Relaxed point defects in PbB2O4 (Pccn)

Each is one defect in a periodic cell, named by the atoms that it adds and removes. Nearby atoms may have rearranged, and its site needn't be the most stable one. Unless it was free, the lattice is the bulk crystal's, which may come from another functional.

One O vacancy (B32O63Pb16), relaxed in r2SCAN:
111
Lattice="0 0 -10.1243 9.1543 0 15.1865 9.1543 -14.6113 15.1865" pbc="T T T"
O 1.147 -1.677 -6.88
O 2.538 -0.119 -5.689
O 1.133 -1.682 -4.502
B 2.386 -0.879 -4.426
B 4.112 -2.21 -3.161
O 2.382 -0.086 -3.167
O 3.578 -1.803 -1.971
B 2.427 -0.855 -1.894
O 1.166 -1.667 -1.821
O 5.142 -4.592 -0.66
O 5.714 -8.921 -0.582
B 3.946 -5.238 -0.635
Pb 5.535 -2.161 -0.612
O 2.539 -0.098 -0.618
O 1.144 -1.691 0.555
B 2.389 -0.879 0.641
O 3.547 -1.837 0.711
O 5.891 -9.139 1.778
B 7.07 -8.198 1.889
Pb 5.405 -5.333 1.917
O 5.281 -2.917 1.888
B 4.107 -2.227 1.895
O 2.373 -0.107 1.902
O 3.556 -1.841 3.086
O 6.933 -7.45 3.161
B 2.416 -0.876 3.166
O 8.271 -9.063 4.345
B 7.038 -8.21 4.428
B 3.951 -5.259 4.417
O 5.144 -4.603 4.399
O 8.545 -2.695 4.402
Pb 5.517 -2.161 4.432
O 5.87 -9.139 4.549
Pb 8.151 -5.169 4.452
B 8.565 -12.56 5.686
O 7.135 -7.402 5.674
O 3.538 -1.843 5.78
O 5.731 -8.897 6.907
O 8.136 -9.117 7.034
B 7.015 -8.132 6.961
Pb 5.391 -5.293 6.975
B 9.59 -5.086 6.958
O 8.416 -4.387 6.951
O 5.284 -2.906 6.953
Pb 8.282 -2.021 6.968
O 10.13 -5.485 8.146
Pb 9.934 -12.603 8.213
O 9.807 -10.26 8.234
B 8.652 -9.535 8.227
O 7 -7.354 8.227
O 8.113 -9.133 9.414
B 6.978 -8.146 9.484
O 11.133 -7.194 9.511
Pb 8.172 -5.159 9.499
O 8.527 -2.688 9.475
B 9.724 -2.048 9.492
Pb 10.194 -9.409 10.658
B 8.563 -12.559 10.773
O 9.761 -11.926 10.774
O 7.125 -7.403 10.76
B 11.298 -6.423 10.759
O 10.148 -5.456 10.848
O 11.324 -7.209 12.023
B 9.575 -5.09 12.031
O 8.408 -4.387 12.026
Pb 8.28 -2.017 12.045
O 8.301 -9.037 12.098
O 10.106 -5.508 13.219
Pb 10.07 -12.552 13.271
B 14.102 -12.42 13.286
O 12.901 -11.782 13.294
O 10.013 -10.144 13.295
B 8.851 -9.433 13.287
Pb 12.829 -9.322 13.279
B 11.266 -6.443 13.293
O 12.518 -5.611 13.368
O 14.697 -12.763 14.466
B 9.741 -2.051 14.546
O 11.168 -7.203 14.564
O 12.55 -5.612 15.746
Pb 12.782 -12.503 15.833
O 9.761 -11.924 15.845
O 13.225 -10.105 15.791
B 14.401 -9.417 15.787
B 11.302 -6.428 15.828
Pb 10.191 -9.411 15.892
O 10.147 -5.462 15.893
B 15.875 -13.714 17.09
O 11.299 -7.212 17.073
O 14.785 -12.654 17.174
O 15.854 -14.483 18.35
Pb 13.139 -9.762 18.346
B 11.274 -6.468 18.349
B 14.326 -12.157 18.353
O 12.538 -5.657 18.425
O 14.817 -12.637 19.525
B 15.911 -13.711 19.603
O 17.192 -12.972 19.681
Pb 12.787 -12.498 20.828
O 12.544 -5.611 20.8
O 15.708 -14.463 20.863
O 13.223 -10.092 20.948
B 14.398 -9.404 20.923
B 15.843 -13.72 22.138
O 17.094 -12.89 22.055
O 14.672 -12.786 22.223
O 15.903 -14.48 23.412
B 15.872 -13.707 24.678
O 17.112 -12.88 24.767
O 15.704 -14.458 25.945
O 17.167 -12.976 27.141
